Relaxed crystal structures

CaCu2S2 (I41/amd), relaxed in HSE06:
{"group": "I4_1/amd", "origin": 2, "cell": {"a": 5.838, "c": 11.801}, "sites": [["Cu", "8c", 0, 0, 0], ["Ca", "4b", 0, 0.25, 0.375], ["S", "8e", 0, 0.25, 0.1355]]}

Cu2MgS2 (I-42d), relaxed in HSE06:
{"group": "I-42d", "cell": {"a": 5.634, "c": 13.038}, "sites": [["Mg", "4a", 0, 0, 0], ["Cu", "8c", 0, 0, 0.3996], ["S", "8d", 0.213, 0.25, 0.125]]}

Al2SeS2 (C2/c), relaxed in HSE06:
{"group": "C2/c", "cell": {"a": 10.662, "b": 6.142, "c": 6.675, "beta": 123.87}, "sites": [["Al", "8f", 0.1032, 0.7399, 0.0464], ["Se", "4e", 0, 0.9387, 0.25], ["S", "8f", 0.1516, 0.5989, 0.7502]]}

Al2SeS2 (C2/m), relaxed in HSE06:
{"group": "C2/m", "cell": {"a": 15.653, "b": 3.686, "c": 7.043, "beta": 102.8}, "sites": [["Al", "4i", 0.0938, 0, 0.805], ["Al", "4i", 0.3332, 0, 0.6816], ["S", "4i", 0.1774, 0, 0.1106], ["Se", "4i", 0.4996, 0, 0.2529], ["S", "4i", 0.8255, 0, 0.4362]]}

Al2SeS2 (C2/m), relaxed in HSE06:
{"group": "C2/m", "cell": {"a": 15.342, "b": 3.681, "c": 7.179, "beta": 102.84}, "sites": [["Al", "4i", 0.0875, 0, 0.7922], ["Al", "4i", 0.3414, 0, 0.6734], ["Se", "4i", 0.178, 0, 0.1081], ["S", "4i", 0.4979, 0, 0.255], ["S", "4i", 0.8283, 0, 0.4396]]}

Na2ZnS2 (P-4m2), relaxed in HSE06:
{"group": "P-4m2", "cell": {"a": 3.873, "c": 6.535}, "sites": [["Zn", "1a", 0, 0, 0], ["S", "2g", 0, 0.5, 0.2188], ["Na", "2g", 0, 0.5, 0.6567]]}

Na2ZnS2 (P42/mcm), relaxed in HSE06:
{"group": "P4_2/mcm", "cell": {"a": 5.882, "c": 6.055}, "sites": [["Na", "4i", 0.2997, 0.2997, 0], ["Zn", "2b", 0, 0, 0.25], ["S", "4j", 0.219, 0.219, 0.5]]}

Na2PdS2 (Cmc21), relaxed in HSE06:
{"group": "Cmc2_1", "cell": {"a": 3.541, "b": 10.376, "c": 10.931}, "sites": [["Pd", "4a", 0, 0.8669, 0], ["S", "4a", 0, 0.4534, 0.1155], ["S", "4a", 0, 0.282, 0.8822], ["Na", "4a", 0, 0.1728, 0.1644], ["Na", "4a", 0, 0.5698, 0.8727]]}

CaCu2S2 (P-3m1), relaxed in HSE06:
{"group": "P-3m1", "cell": {"a": 3.958, "c": 13.031}, "sites": [["S", "1a", 0, 0, 0], ["S", "1b", 0, 0, 0.5], ["S", "2d", "1/3", "2/3", 0.2549], ["Ca", "2d", "1/3", "2/3", 0.8724], ["Cu", "2c", 0, 0, 0.3133], ["Cu", "2d", "1/3", "2/3", 0.4378]]}

CaCu2S2 (R3m), relaxed in HSE06:
{"group": "R3m", "cell": {"a": 4.08, "c": 22.478}, "sites": [["Cu", "3a", 0, 0, 0], ["Cu", "3a", 0, 0, 0.7464], ["Ca", "3a", 0, 0, 0.5168], ["S", "3a", 0, 0, 0.0955], ["S", "3a", 0, 0, 0.9053]]}
